Relaxed structures: In2TiSe3

In In2TiSe3, a fraction x of the Ti atoms was replaced by Hf. Every composition used one cell of 12 atoms with 2 of these sites, and the atoms and the lattice relaxed.

In2TiSe3 (P21/m), relaxed in rev-vdW-DF2 (Quantum ESPRESSO):
{"group": "P2_1/m", "cell": {"a": 7.784, "b": 3.751, "c": 10.35, "beta": 96.97}, "sites": [["In", "2e", 0.0709, 0.75, 0.1571], ["In", "2e", 0.2574, 0.25, 0.5044], ["Se", "2e", 0.1299, 0.75, 0.6928], ["Se", "2e", 0.3046, 0.25, 0.9865], ["Se", "2e", 0.4483, 0.75, 0.2875], ["Ti", "2e", 0.4125, 0.75, 0.8397]]}

In2HfSe3 (P21/m), relaxed in rev-vdW-DF2 (Quantum ESPRESSO):
{"group": "P2_1/m", "cell": {"a": 8.15, "b": 3.852, "c": 10.583, "beta": 97.82}, "sites": [["Hf", "2e", 0.4139, 0.75, 0.8379], ["In", "2e", 0.0575, 0.75, 0.1658], ["In", "2e", 0.2541, 0.25, 0.5053], ["Se", "2e", 0.1306, 0.75, 0.6873], ["Se", "2e", 0.3021, 0.25, 0.9872], ["Se", "2e", 0.4516, 0.75, 0.2901]]}
